Relaxed surfaces of TlLu2Ta3Ba6O18 (P-3)

Miller indices refer to the conventional cell with roughly a = 5.9 Å, c = 14.5 Å. A slab's termination, or an adsorbate's site, needn't be the most stable one. Unless it was free, the lattice is the bulk crystal's, which may come from another functional.

A (0001) slab (6 Ba, 2 Lu, 18 O, 3 Ta and 1 Tl atoms), relaxed in r2SCAN with the first 10 atoms held:
30
Lattice="5.9404 0 0 -2.9702 5.1445 0 0 0 29.1492" pbc="T T F"
Lu 2.97 1.715 12.753
O 4.48 0.732 14.018
O 1.364 0.899 14.018
Ba 0 3.43 13.968
O 3.067 3.514 14.018
Ta 0 0 15.167
O -0.096 1.631 16.317
O 1.606 4.246 16.317
O -1.51 4.413 16.317
Ba 2.97 1.715 16.367
Tl 0 0 7.726
O 0.231 1.777 9.25
O -1.547 4.056 9.25
O 1.316 4.456 9.25
Ba 2.97 1.715 9.292
Ta 0 3.43 10.261
Ba 0 0 11.486
O -1.358 2.501 11.48
O 1.483 2.718 11.48
O -0.125 5.07 11.48
Lu 0 3.43 17.593
O 3.117 0.081 18.796
O 1.481 2.405 18.796
O 4.312 2.659 18.796
Ba 0 0 19.001
Ta 2.97 1.715 20.104
O 1.74 0.609 21.033
O 4.543 1.203 21.033
O 2.628 3.333 21.033
Ba 0 3.43 21.258

A (01-12) slab (18 Ba, 6 Lu, 54 O, 9 Ta and 3 Tl atoms), relaxed in r2SCAN with the first 30 atoms held:
90
Lattice="5.9404 0 0 0 17.8076 0 0 0 26.5439" pbc="T T F"
O 0.147 5.955 12.099
O 0.096 11.88 12.128
O 0.115 17.795 12.138
Ba 2.97 0.017 12.226
Ba 0 2.996 12.218
Ba 2.97 5.921 12.248
Ba 0 8.901 12.24
Ba 2.97 11.888 12.226
Ba 0 14.837 12.239
O 2.855 8.93 12.327
O 2.874 14.845 12.337
O 2.823 2.962 12.367
O 4.44 4.286 14.237
O 4.293 7.456 14.219
O 4.437 10.282 14.237
Lu 0 0.002 14.337
O 4.321 1.493 14.264
Tl 0 5.945 14.332
Ta 2.97 8.941 14.312
Lu 0 11.888 14.327
O 4.334 13.391 14.263
Ta 2.97 14.849 14.332
O 4.431 16.21 14.265
O 1.504 1.608 14.427
Ta 2.97 2.949 14.352
O 1.647 4.433 14.445
O 1.5 7.603 14.427
O 1.619 10.397 14.4
O 1.51 13.488 14.399
O 1.606 16.306 14.402
O 3.181 3.08 7.909
O 3.211 9.087 7.958
O 3.208 15 7.965
O 5.774 5.939 8.134
Ba 5.825 8.914 8.148
O 5.794 11.848 8.143
Ba 5.857 2.92 8.211
Ba 3.015 5.81 8.182
Ba 3.013 11.755 8.164
Ba 5.829 14.806 8.156
Ba 3.025 17.687 8.168
O 5.777 17.757 8.155
O 1.538 1.209 10.013
O 1.243 4.415 10.019
O 1.531 7.236 9.986
O 1.301 10.352 10.046
O 1.515 13.163 10.016
Tl 2.96 2.941 10.081
Ta 5.938 5.963 10.084
Lu 2.957 8.896 10.085
Ta 5.938 11.859 10.106
Lu 2.955 14.811 10.086
O 1.28 16.237 10.057
Ta 0.001 17.755 10.117
O 4.699 1.506 10.223
O 4.41 4.695 10.24
O 4.646 7.483 10.179
O 4.425 10.565 10.226
O 4.629 13.382 10.179
O 4.411 16.491 10.245
O 3.094 8.927 16.312
O 3.067 2.962 16.384
O 3.045 14.85 16.38
Ba 2.959 0.003 16.528
O 5.865 0.009 16.491
Ba 0.01 2.995 16.514
O 5.816 5.95 16.547
Ba 2.949 6.024 16.524
Ba 2.961 11.826 16.53
O 5.87 11.875 16.501
Ba 0.009 14.853 16.51
Ba 0.002 8.904 16.562
Ta 5.926 0.012 18.35
O 1.402 1.399 18.427
O 1.385 4.548 18.436
Ta 5.914 5.92 18.399
Ta 5.927 11.908 18.365
O 1.4 13.27 18.437
O 1.394 16.423 18.429
O 4.556 1.407 18.515
Lu 2.98 2.971 18.504
O 1.392 7.317 18.463
O 1.39 10.5 18.458
O 4.567 13.289 18.513
Lu 2.98 14.858 18.494
O 4.548 16.428 18.508
O 4.548 4.547 18.565
O 4.56 7.335 18.587
Tl 2.977 8.917 18.616
O 4.561 10.515 18.554

A (01-11) slab (18 Ba, 6 Lu, 54 O, 9 Ta and 3 Tl atoms), relaxed in r2SCAN with the first 36 atoms held:
90
Lattice="5.9404 0 0 -2.9702 15.4179 0 0 0 30.2441" pbc="T T F"
Ta 2.97 14.246 12.256
O 1.47 0.147 12.51
O 3.067 8.028 12.549
Ba 0 8.009 12.645
O 4.617 0.232 12.75
Tl 2.97 1.717 13.053
O 1.323 3.202 13.356
Ba 2.97 10.842 13.461
O 4.47 3.286 13.596
O -0.096 10.823 13.557
Ta 0 4.605 13.85
O 1.466 5.915 14.142
O 3.086 13.716 14.169
O 4.59 5.982 14.331
Ba 0 13.72 14.261
Lu 2.97 7.436 14.666
O 1.364 8.9 15.014
Ba 0 1.172 15.065
O 2.823 1.098 15.199
O -1.46 8.956 15.171
Ta 0 10.284 15.478
O 0.147 4.051 15.756
O 1.46 11.612 15.784
Ba 2.97 3.978 15.89
O -1.364 11.667 15.941
Lu 2.97 13.131 16.289
O 1.351 14.586 16.624
Ba 0 6.847 16.694
O 2.855 6.851 16.786
O -1.466 14.652 16.813
Ta 2.97 0.545 17.106
O 4.44 1.863 17.36
O 0.096 9.744 17.398
Ba 2.97 9.725 17.494
O 1.647 1.948 17.599
Tl 0 3.433 17.902
O -1.939 14.008 7.849
Tl 5.872 0.217 8.116
O 4.334 1.511 8.524
O 1.626 1.583 8.832
Ba 0.093 9.36 8.83
O 2.847 9.367 8.803
Ta 3.012 2.883 9.214
O 4.434 4.215 9.27
O 0.256 11.909 9.366
Ba 2.99 12.026 9.385
O 1.657 4.219 9.55
Lu 0.002 5.656 9.872
Ba -0.158 14.632 9.902
O 4.46 7.259 10.168
O 1.505 7.24 10.255
O 2.74 14.82 10.383
Ta 2.991 8.585 10.525
Ba 0.031 2.185 11.001
O 3.225 2.413 10.981
O -1.513 9.926 10.992
O 1.563 9.874 11.179
Lu 0.032 11.438 11.427
Ba 2.976 5.29 11.774
O -1.592 12.91 11.762
O -0.106 5.137 11.919
O 1.544 12.898 12.061
O 4.253 4.849 18.228
Ba 0 12.466 18.271
O 2.896 12.652 18.481
O 1.457 4.957 18.575
Ta 2.973 6.307 18.745
O 4.429 7.617 19.007
Ba 2.983 15.275 19
O 3.102 0.034 19.085
O 1.618 7.671 19.213
Lu 0.009 9.129 19.505
Ba 2.929 2.996 19.836
O -1.571 10.664 19.83
O 1.525 10.676 19.974
O -0.281 2.896 20.115
Ta 2.965 12.029 20.46
O 3.169 5.769 20.62
O -1.473 13.33 20.777
Ba -0.05 5.806 20.865
O 1.524 13.339 20.892
Lu 0.016 14.88 21.077
Ba 3.038 8.625 21.389
O 1.44 1.026 21.454
O -0.172 8.624 21.605
Ta -0.07 2.086 21.78
O 4.312 1.055 21.879
Ba -0.054 11.202 22.135
O 3.092 11.187 22.17
O 0.132 3.573 22.781

A (01-13) slab (18 Ba, 6 Lu, 54 O, 9 Ta and 3 Tl atoms), relaxed in r2SCAN with the first 34 atoms held:
90
Lattice="5.9404 0 0 -2.9702 21.2 0 0 0 26.2564" pbc="T T F"
O 4.293 1.459 11.302
Ba 2.97 12.047 11.427
O 1.5 1.644 11.477
O -0.096 12.074 11.521
Tl 0 0 11.712
O 3.067 9.126 11.904
O 1.47 19.556 11.948
Ba 0 9.153 11.998
O -1.323 19.741 12.122
Ta 0 18.267 12.325
O 1.351 16.822 12.527
Ba 2.97 6.228 12.603
O -0.115 6.274 12.683
O -1.466 16.968 12.665
Lu 2.97 15.376 12.894
O 3.117 3.313 13.048
O 1.46 13.793 13.141
Ba 0 3.309 13.201
O -1.364 13.915 13.255
Ta 0 12.473 13.476
O 1.364 11.03 13.697
Ba 2.97 0.436 13.751
O -1.46 11.152 13.811
O 5.793 0.432 13.903
Lu 2.97 9.569 14.057
O 1.466 7.977 14.287
O 0.115 18.671 14.269
Ba 2.97 18.717 14.349
O 4.59 8.123 14.424
Ta 0 6.678 14.627
O 1.323 5.204 14.829
O 4.47 5.39 15.004
Ba 0 15.792 14.954
O 2.874 15.819 15.048
O 0.966 18.961 7.945
Ba 0.053 8.114 8.096
O 2.848 8.119 8.073
Tl -0.083 17.288 8.088
O 0.209 5.604 8.383
O -1.571 15.906 8.428
Ba 2.897 5.462 8.633
O 1.638 15.869 8.617
O -1.538 13.202 9.041
Ta 2.987 14.553 8.996
Ba 0.053 2.387 9.241
O 2.81 2.514 9.162
O 1.627 13.202 9.224
Lu -0.004 11.707 9.444
O 4.49 10.067 9.602
O -2.753 20.852 9.563
O 1.526 10.15 9.703
Ba -0.022 20.787 9.678
Ta 2.974 8.771 9.858
Ba 2.809 18.19 9.959
O 4.355 7.318 10.215
O 1.523 7.428 10.36
O -0.166 17.827 10.413
Lu -0.002 5.812 10.514
O 4.451 4.212 10.721
O 3.118 14.925 10.811
Ba 0.009 15.08 10.767
O 1.625 4.38 10.89
Ta 2.971 2.906 11.054
Tl 2.972 3.735 15.201
O 1.442 2.075 15.425
O 0.101 12.871 15.471
Ba 2.99 12.963 15.476
O 4.591 2.217 15.617
Ta -0.006 0.733 15.941
Ba -0.006 9.805 16.07
O -1.536 20.563 16.097
O 2.825 10.016 16.217
Lu 0.009 19.03 16.343
O 1.44 20.686 16.258
O 0.167 7.118 16.555
O -1.546 17.48 16.661
Ba 2.895 6.871 16.783
O 1.588 17.526 16.779
Ta 2.963 16.17 16.859
Ba 0.029 4.074 17.046
O -1.578 14.752 17.173
O 1.618 14.766 17.287
O 2.816 4.151 17.368
Lu 0.02 13.343 17.534
Ba 2.91 1.464 17.63
O 0.171 1.426 17.712
O -1.452 11.664 17.854
Ta 2.947 10.608 17.992
O 1.401 11.656 18.09
O 3.043 9.018 18.833

A (01-12) slab (36 Ba, 12 Lu, 108 O, 18 Ta and 6 Tl atoms), relaxed in r2SCAN:
180
Lattice="5.9404 0 0 0 35.6151 0 0 0 28.6644" pbc="T T F"
O 3.184 3.403 7.967
O 3.186 9.186 8.042
O 3.115 15.067 7.984
O 5.839 17.485 8.117
Ba 2.988 17.614 8.142
O 5.814 5.919 8.201
Ba 5.821 8.94 8.231
Ba 2.99 11.778 8.209
O 5.803 11.753 8.184
Ba 5.842 14.847 8.189
Ba 5.801 3.073 8.252
Ba 2.977 5.889 8.273
O 1.24 1.223 9.583
O 1.476 19.171 9.927
Tl 2.904 2.759 9.977
O 1.425 7.381 10.031
O 1.397 13.303 9.992
Ta 5.925 17.873 9.981
O 4.43 19.2 9.981
Tl 2.967 20.893 10.05
O 1.422 25.136 10.045
O 4.64 1.35 10.127
Ta 5.922 5.971 10.139
Ta 5.922 11.892 10.128
O 4.511 13.318 10.134
Lu 2.94 14.851 10.101
O 1.366 22.356 10.137
O 4.564 25.149 10.126
O 1.338 4.534 10.184
O 4.54 7.431 10.197
Lu 2.946 8.926 10.155
O 1.391 10.489 10.191
O 1.371 16.406 10.184
O 4.575 22.386 10.222
Lu 2.983 26.73 10.187
O 1.418 31.023 10.173
O 4.579 31.03 10.199
Lu 2.995 32.554 10.205
O 4.567 34.17 10.248
O 4.504 16.43 10.279
Ta 0.026 23.837 10.261
O 1.405 28.252 10.26
O 4.566 28.261 10.293
O 1.436 34.141 10.306
Ta 0.042 35.495 10.323
O 4.512 4.624 10.357
O 4.506 10.512 10.358
Ta 0.027 29.661 10.387
Ba 2.951 17.862 12.14
O 0.016 18.019 12.063
Ba 5.935 20.789 12.075
O 0.088 23.864 12.107
O 0.168 0.137 12.162
O 2.801 2.703 12.247
Ba 5.906 3.016 12.211
O 0.138 6.151 12.169
O 0.089 12.065 12.151
Ba 5.912 14.905 12.21
Ba 2.991 23.741 12.184
Ba 0.016 26.727 12.231
O 0.046 29.717 12.246
Ba 2.996 29.65 12.226
Ba 0.036 32.577 12.235
Ba 3.021 35.562 12.211
Ba 2.951 5.904 12.252
Ba 5.929 8.906 12.308
Ba 2.951 11.901 12.272
O 2.903 20.719 12.342
O 2.941 26.602 12.296
O 2.978 32.487 12.301
O 2.851 8.863 12.422
O 2.883 14.752 12.363
O 4.355 4.306 14.055
O 1.574 4.314 14.245
O 4.375 10.389 14.191
O 4.369 16.288 14.229
Lu 5.92 17.862 14.193
O 4.406 22.16 14.22
O 4.416 28.075 14.237
O 4.41 34.019 14.157
O 4.39 1.498 14.281
Ta 2.966 2.906 14.282
Tl 0 5.945 14.332
Lu 5.919 11.933 14.282
Ta 2.94 14.893 14.313
O 1.535 16.311 14.267
Ta 2.959 20.785 14.307
O 1.601 22.246 14.326
Tl 0 23.752 14.332
O 4.339 25.259 14.338
O 1.609 28.131 14.284
O 1.591 34.025 14.259
O 4.366 7.576 14.419
Ta 2.975 8.984 14.383
O 1.55 10.392 14.384
O 4.35 13.48 14.406
O 1.525 19.429 14.427
O 4.331 19.374 14.38
O 1.534 25.344 14.444
Ta 2.981 26.72 14.357
O 1.571 31.217 14.436
O 4.405 31.194 14.397
Ta 3 32.612 14.351
Lu 0.021 35.572 14.382
O 1.565 1.5 14.473
O 1.531 13.486 14.507
Lu 0.02 29.643 14.472
O 1.585 7.584 14.609
O 3.089 3.026 16.242
O 3.038 26.786 16.322
O 3.058 32.753 16.302
Ba 0.011 2.984 16.356
Ba 2.99 5.986 16.413
O 3.14 9.187 16.417
Ba 5.904 14.928 16.429
O 2.963 15.018 16.363
O 5.894 17.788 16.419
Ba 2.944 17.855 16.439
Ba 5.925 20.778 16.434
O 3 20.903 16.368
Ba 2.989 35.604 16.392
O 5.803 5.739 16.496
Ba 0.035 8.874 16.454
O 5.773 11.753 16.503
Ba 2.919 11.943 16.453
Ba 2.95 23.764 16.48
Ba 2.99 29.643 16.524
Ba 0.029 32.6 16.454
O 5.851 35.44 16.513
O 5.852 23.641 16.557
Ba 0.006 26.715 16.589
O 5.924 29.486 16.602
O 1.434 1.377 18.306
O 1.428 7.265 18.307
Ta 5.898 12.009 18.341
Ta 5.913 17.844 18.278
O 1.374 13.335 18.416
O 4.505 13.364 18.358
O 1.375 19.244 18.371
O 4.536 19.253 18.404
Ta 5.915 23.668 18.404
O 1.366 25.119 18.443
O 1.436 31.075 18.385
Ta 0.018 -0.003 18.536
O 4.55 1.401 18.473
Lu 2.994 2.964 18.51
O 1.401 4.459 18.468
Ta 0.019 5.919 18.525
O 4.603 7.356 18.481
O 1.3 10.54 18.537
Lu 2.945 14.951 18.459
O 1.362 16.474 18.466
O 4.523 16.482 18.492
Lu 2.957 20.775 18.477
O 1.377 22.356 18.538
O 4.574 25.149 18.527
O 4.569 31.099 18.48
O 1.429 34.187 18.53
O 4.516 4.509 18.633
O 4.518 22.369 18.619
Tl 2.973 26.611 18.615
Lu 3.001 32.654 18.563
Tl 3.036 9.131 18.688
O 1.51 28.305 18.683
O 4.464 28.334 18.738
Ta 0.015 29.632 18.684
O 4.544 34.202 18.672
O 4.7 10.666 19.081
Ba 0.119 2.95 20.434
Ba 2.964 6 20.392
Ba 0.139 8.817 20.413
O 0.137 0.136 20.48
Ba 2.95 0.112 20.455
O 0.127 5.971 20.464
Ba 2.952 29.891 20.522
O 0.102 30.02 20.547
Ba 0.098 32.658 20.476
O 2.754 2.703 20.622
O 2.756 8.487 20.698
O 2.825 32.437 20.68

A (01-13) slab (36 Ba, 12 Lu, 108 O, 18 Ta and 6 Tl atoms), relaxed in r2SCAN:
180
Lattice="5.9404 0 0 0 42.4 0 0 0 26.3809" pbc="T T F"
Tl 0.008 42.254 7.485
O 0.643 19.714 7.872
O 5.081 19.676 8.043
O 0.262 29.933 8.188
O 3.224 8.689 8.299
Ba 2.819 30.322 8.259
Ba 5.772 9.026 8.373
O 1.539 16.866 8.436
O 1.636 40.85 8.423
O 4.329 40.824 8.374
Ta 0.052 17.958 8.637
O 4.485 16.872 8.709
O 4.368 38.078 8.749
Ta 2.981 39.474 8.709
O 2.864 27.642 8.845
O 1.573 38.1 8.766
Ba 0.021 27.587 8.871
Ba 2.977 6.266 8.996
O 5.799 6.462 8.969
Lu 0.006 36.646 9.13
Lu 2.959 15.295 9.195
O 0.222 24.353 9.254
O 3.145 3.203 9.362
Ba 2.906 24.649 9.527
O 4.257 32.29 9.505
O 1.593 35.08 9.539
O 1.287 11.11 9.624
O 1.366 13.908 9.599
O 4.549 13.891 9.609
O 4.397 35.078 9.566
Ba 5.863 3.308 9.666
O 1.631 32.313 9.748
Ba 0.059 21.819 9.786
Ta 2.988 33.757 9.829
Ba 2.984 0.454 9.905
O 4.558 11.139 9.901
Ta 5.938 12.502 9.928
O 2.833 21.691 10.005
Lu 5.9 30.933 10.017
O 5.859 0.681 10.086
Lu 2.916 9.628 10.135
O 0.206 18.379 10.433
Ba 3.021 18.976 10.357
Ba 0.004 39.993 10.384
O 4.381 29.328 10.541
O 1.355 8.159 10.644
O 3.008 39.698 10.566
O 1.554 29.338 10.7
O 4.5 8.161 10.833
Ta 2.966 27.962 10.767
Ta 5.914 6.712 10.892
O 4.34 26.499 10.911
O 1.375 5.345 11.055
O 1.598 26.536 11.08
Ba 2.98 37.005 11.094
O 4.517 5.379 11.223
O 2.889 15.968 11.184
O 5.937 37.176 11.185
Ba 5.939 15.695 11.263
Tl 0.003 24.99 11.311
Tl 2.958 3.707 11.438
O 4.415 23.321 11.668
O 3.044 33.846 11.687
Ba 0.023 34.129 11.709
O 0.09 12.687 11.781
Ba 2.976 12.824 11.814
O 1.38 2.197 11.903
Ta 3.001 22.022 11.928
O 1.641 23.401 11.872
O 4.606 2.253 12.028
O 4.432 20.518 11.958
Ta 0.005 0.775 12.065
O 1.421 41.782 12.123
O 1.611 20.527 12.175
O 4.493 41.824 12.225
Ba 2.952 31.112 12.329
O 5.854 31.49 12.29
Ba 5.911 9.832 12.435
O 2.809 10.3 12.431
Lu 0.023 19.154 12.503
Lu 2.961 40.315 12.609
O 3.097 28.176 12.786
Ba 5.935 28.319 12.819
O 0.12 7.042 12.911
Ba 2.952 6.992 12.945
O 4.394 17.599 12.947
O 1.548 17.606 13.076
O 1.414 38.815 13.056
O 4.528 38.826 13.071
Ta 2.97 16.218 13.19
Ta 0 37.418 13.19
O 4.392 14.83 13.304
O 1.412 36.009 13.31
O 4.527 36.021 13.325
O 1.546 14.836 13.434
Ba 2.989 25.443 13.436
O 5.82 25.394 13.47
Ba 0.006 4.116 13.561
O 2.843 4.26 13.595
Lu 2.979 34.52 13.772
Lu 5.917 13.282 13.878
O 3.131 22.136 13.95
Ba 0.03 22.604 13.946
O 0.086 0.945 14.091
Ba 2.988 1.324 14.052
O 4.33 11.909 14.206
O 1.448 33.011 14.156
Ta 5.935 31.661 14.316
O 4.519 33.053 14.258
O 1.509 11.917 14.423
O 1.334 30.182 14.353
O 4.299 9.035 14.509
Ta 2.939 10.413 14.453
O 4.561 30.238 14.478
Ba 2.964 19.611 14.567
O 5.851 19.748 14.6
O 1.525 9.114 14.713
Ba 5.917 40.706 14.672
O 2.897 40.989 14.694
Tl 2.983 28.728 14.943
Tl 5.938 7.445 15.07
Ba 0.002 16.74 15.118
O 3.051 16.467 15.197
O 1.423 27.057 15.158
O 0.003 37.659 15.196
O 4.342 5.9 15.301
O 4.565 27.09 15.326
Ba 2.96 37.831 15.287
O 1.6 5.937 15.47
O 1.44 24.274 15.548
Ta 0.027 25.723 15.488
Ta 2.974 4.474 15.614
O 4.386 3.098 15.681
O 4.585 24.276 15.737
O 1.559 3.108 15.84
O 2.933 35.137 15.815
O 5.734 14.056 15.948
Ba 2.92 13.459 16.024
Ba 5.936 34.843 15.997
Lu 3.025 22.807 16.246
O 0.082 31.755 16.295
Lu 0.041 1.502 16.364
O 3.107 10.744 16.376
Ta 0.002 19.933 16.453
O 1.383 21.296 16.48
Ba 2.956 31.982 16.475
O 4.309 0.122 16.633
Ba 5.881 10.617 16.595
Ta 2.952 41.079 16.552
Ba 0.077 29.127 16.715
O 1.391 18.545 16.772
O 4.574 18.528 16.782
O 4.653 21.325 16.756
O 1.543 39.758 16.814
O 4.348 39.755 16.842
O 1.683 0.146 16.875
Ba 3.035 7.786 16.854
O 2.796 29.233 17.019
O 5.718 8.083 17.126
Lu 2.981 17.14 17.186
Lu 5.934 38.189 17.251
O 0.141 25.974 17.412
Ba 2.963 26.17 17.385
O 3.077 4.794 17.536
Ba 5.92 4.849 17.51
O 4.367 36.735 17.615
O 1.573 36.758 17.632
Ta 5.888 14.478 17.744
O 1.455 15.563 17.672
Ta 2.959 35.361 17.672
O 4.401 15.57 17.945
Ba 0.168 23.41 18.008
O 1.611 34.011 18.007
O 4.304 33.986 17.958
Ba 3.121 2.114 18.122
O 2.716 23.747 18.082
O 5.679 2.503 18.193
O 0.86 12.76 18.338
O 5.297 12.722 18.509
Tl 5.932 32.582 18.896
